Relaxed structures: C2/m NbSb2(20-1) on P4/nmm ZrS(001)

2 cells of NbSb2(20-1) on 4 of ZrS(001), with [010] along [100]; the film is strained by −1.7% and −1.8% in the plane and +1.3% along its normal. The learned potential PET-MAD placed the film on the substrate, for up to three pairs of terminations. DFT then relaxed up to 6 Å on each side of the interface, with the rest of the substrate held and the rest of the film rigid, and the same atoms of each slab alone.

The interface (12 Nb, 24 S, 24 Sb and 24 Zr atoms), relaxed in r2SCAN+rVV10:
84
Lattice="3.592 0 0 0 14.3682 0 0 0 44.8" pbc="T T F"
S 1.79 3.582 7.203
S 1.79 7.174 7.203
S 1.79 10.766 7.203
S 1.79 14.358 7.203
Zr 3.586 1.785 7.927
Zr 3.586 5.377 7.927
Zr 3.586 8.969 7.927
Zr 3.586 12.561 7.927
Zr 1.796 3.581 9.87
Zr 1.796 7.173 9.87
Zr 1.796 10.765 9.87
Zr 1.796 14.357 9.87
S 0.001 1.786 10.581
S 0.001 5.378 10.581
S 0.001 8.97 10.581
S 0.001 12.562 10.581
S 1.796 0 12.899
S 1.796 3.592 12.899
S 1.796 7.184 12.899
S 1.796 10.776 12.899
Zr 0 1.796 13.522
Zr 0 5.388 13.522
Zr 0 8.98 13.522
Zr 0 12.572 13.522
Zr 1.796 0 15.589
Zr 1.796 3.592 15.589
Zr 1.796 7.184 15.589
Zr 1.796 10.776 15.589
S 0 1.796 16.211
S 0 5.388 16.211
S 0 8.98 16.211
S 0 12.572 16.211
S 1.795 3.607 18.513
S 1.794 7.176 18.492
S 1.802 10.791 18.513
S 1.802 14.359 18.492
Zr 0.005 1.791 19.046
Zr 0 8.976 19.047
Zr 3.583 5.398 19.12
Zr 0.013 12.582 19.12
Zr 1.705 0.025 21.231
Zr 1.863 3.626 21.241
Zr 1.896 7.21 21.231
Zr 1.738 10.81 21.241
S 3.579 1.825 21.607
S 0.022 9.009 21.608
S 0.076 5.413 21.742
S 3.525 12.597 21.744
Sb 1.057 0.206 24.31
Sb 2.549 7.39 24.311
Sb 2.552 3.383 24.411
Sb 1.055 10.567 24.411
Nb 0.831 5.403 25.305
Nb 2.776 12.587 25.305
Nb 2.749 1.105 26.392
Nb 0.858 8.289 26.392
Sb 0.928 3.166 27.012
Sb 2.679 10.35 27.012
Sb 2.649 6.229 27.402
Sb 0.958 13.413 27.402
Sb 2.702 0.923 29.391
Sb 0.906 8.107 29.391
Sb 0.907 3.972 29.708
Sb 2.704 11.156 29.708
Nb 2.701 6.055 30.353
Nb 0.905 13.239 30.353
Nb 0.907 1.752 31.534
Nb 2.704 8.937 31.534
Sb 2.703 3.834 32.182
Sb 0.907 11.018 32.182
Sb 0.906 6.884 32.499
Sb 2.702 14.068 32.499
Sb 0.905 1.599 34.48
Sb 2.701 8.783 34.48
Sb 2.702 4.655 34.866
Sb 0.906 11.839 34.866
Nb 0.905 6.733 35.427
Nb 2.701 13.917 35.427
Nb 2.699 2.391 36.555
Nb 0.903 9.575 36.555
Sb 0.907 4.5 37.385
Sb 2.703 11.684 37.385
Sb 0.901 0.398 37.651
Sb 2.697 7.583 37.651

The strained slab of C2/m NbSb2(20-1) alone (12 Nb and 24 Sb atoms), relaxed in r2SCAN+rVV10:
36
Lattice="3.592 0 0 0 14.3682 0 0 0 26.88" pbc="T T F"
Sb 0.914 0.372 6.786
Sb 2.71 7.556 6.786
Sb 2.71 3.421 6.896
Sb 0.914 10.605 6.896
Nb 0.914 5.524 7.783
Nb 2.71 12.708 7.783
Nb 2.71 1.143 8.94
Nb 0.914 8.328 8.94
Sb 0.914 3.247 9.452
Sb 2.71 10.431 9.452
Sb 2.71 6.279 9.895
Sb 0.914 13.463 9.895
Sb 2.71 0.98 11.888
Sb 0.914 8.164 11.888
Sb 0.915 4.028 12.205
Sb 2.711 11.213 12.205
Nb 2.709 6.112 12.85
Nb 0.913 13.296 12.85
Nb 0.915 1.809 14.031
Nb 2.711 8.993 14.031
Sb 2.711 3.89 14.678
Sb 0.915 11.075 14.678
Sb 0.914 6.94 14.996
Sb 2.71 14.124 14.996
Sb 0.913 1.655 16.977
Sb 2.709 8.84 16.977
Sb 2.71 4.712 17.363
Sb 0.914 11.896 17.363
Nb 0.913 6.789 17.924
Nb 2.709 13.973 17.924
Nb 2.707 2.447 19.052
Nb 0.911 9.632 19.052
Sb 0.915 4.557 19.882
Sb 2.711 11.741 19.882
Sb 0.909 0.455 20.148
Sb 2.705 7.639 20.148
